Relaxed crystal structures

PbPd4Te3 (Imm2), relaxed in r2SCAN:
{"group": "Imm2", "cell": {"a": 4.198, "b": 11.47, "c": 7.273}, "sites": [["Pb", "2a", 0, 0, 0], ["Pd", "4d", 0, 0.1235, 0.3488], ["Pd", "4d", 0, 0.3732, 0.3215], ["Te", "2b", 0, 0.5, 0.0085], ["Te", "4d", 0, 0.2663, 0.6686]]}

Mg3Pd4Pb (Im-3m), relaxed in r2SCAN:
{"group": "Im-3m", "cell": {"a": 6.449}, "sites": [["Pb", "2a", 0, 0, 0], ["Mg", "6b", 0, 0.5, 0.5], ["Pd", "8c", 0.25, 0.25, 0.25]]}

MgPd4In3 (Im-3m), relaxed in r2SCAN:
{"group": "Im-3m", "cell": {"a": 6.483}, "sites": [["Mg", "2a", 0, 0, 0], ["In", "6b", 0, 0.5, 0.5], ["Pd", "8c", 0.25, 0.25, 0.25]]}

MgPd4Ga3 (Im-3m), relaxed in r2SCAN:
{"group": "Im-3m", "cell": {"a": 6.168}, "sites": [["Mg", "2a", 0, 0, 0], ["Ga", "6b", 0, 0.5, 0.5], ["Pd", "8c", 0.25, 0.25, 0.25]]}

Pd4ZnAl3 (Im-3m), relaxed in PBEsol:
{"group": "Im-3m", "cell": {"a": 6.07}, "sites": [["Zn", "2a", 0, 0, 0], ["Al", "6b", 0, 0.5, 0.5], ["Pd", "8c", 0.25, 0.25, 0.25]]}

Pd4ZnAl3 (Im-3m), relaxed in r2SCAN:
{"group": "Im-3m", "cell": {"a": 6.092}, "sites": [["Zn", "2a", 0, 0, 0], ["Al", "6b", 0, 0.5, 0.5], ["Pd", "8c", 0.25, 0.25, 0.25]]}

Pd4CuAl3 (Im-3m), relaxed in PBEsol:
{"group": "Im-3m", "cell": {"a": 6.039}, "sites": [["Cu", "2a", 0, 0, 0], ["Al", "6b", 0, 0.5, 0.5], ["Pd", "8c", 0.25, 0.25, 0.25]]}

Pd4CdAl3 (Im-3m), relaxed in PBEsol:
{"group": "Im-3m", "cell": {"a": 6.182}, "sites": [["Cd", "2a", 0, 0, 0], ["Al", "6b", 0, 0.5, 0.5], ["Pd", "8c", 0.25, 0.25, 0.25]]}

MgPd4Al3 (Im-3m), relaxed in r2SCAN:
{"group": "Im-3m", "cell": {"a": 6.141}, "sites": [["Mg", "2a", 0, 0, 0], ["Al", "6b", 0, 0.5, 0.5], ["Pd", "8c", 0.25, 0.25, 0.25]]}

Pd4ZnAl3 (R-3m), relaxed in PBEsol:
{"group": "R-3m", "cell": {"a": 4.293, "c": 21.036}, "sites": [["Zn", "3a", 0, 0, 0], ["Al", "3b", 0, 0, 0.5], ["Al", "6c", 0, 0, 0.2515], ["Pd", "6c", 0, 0, 0.1267], ["Pd", "6c", 0, 0, 0.3767]]}

Pd4ZnAl3 (R3), relaxed in r2SCAN:
{"group": "R3", "cell": {"a": 6.857, "c": 8.482}, "sites": [["Zn", "3a", 0, 0, 0.84], ["Al", "9b", 0.6058, 0.7067, 0.0473], ["Pd", "3a", 0, 0, 0.1464], ["Pd", "9b", 0.0678, 0.6381, 0.2773]]}

Pd4ZnAl3 (R-3m), relaxed in r2SCAN:
{"group": "R-3m", "cell": {"a": 4.307, "c": 21.118}, "sites": [["Zn", "3a", 0, 0, 0], ["Al", "3b", 0, 0, 0.5], ["Al", "6c", 0, 0, 0.251], ["Pd", "6c", 0, 0, 0.1266], ["Pd", "6c", 0, 0, 0.3766]]}

Pd4ZnAl3 (P4/mmm), relaxed in r2SCAN:
{"group": "P4/mmm", "cell": {"a": 3.04, "c": 12.238}, "sites": [["Zn", "1a", 0, 0, 0], ["Al", "1b", 0, 0, 0.5], ["Al", "2g", 0, 0, 0.2484], ["Pd", "2h", 0.5, 0.5, 0.1287], ["Pd", "2h", 0.5, 0.5, 0.375]]}
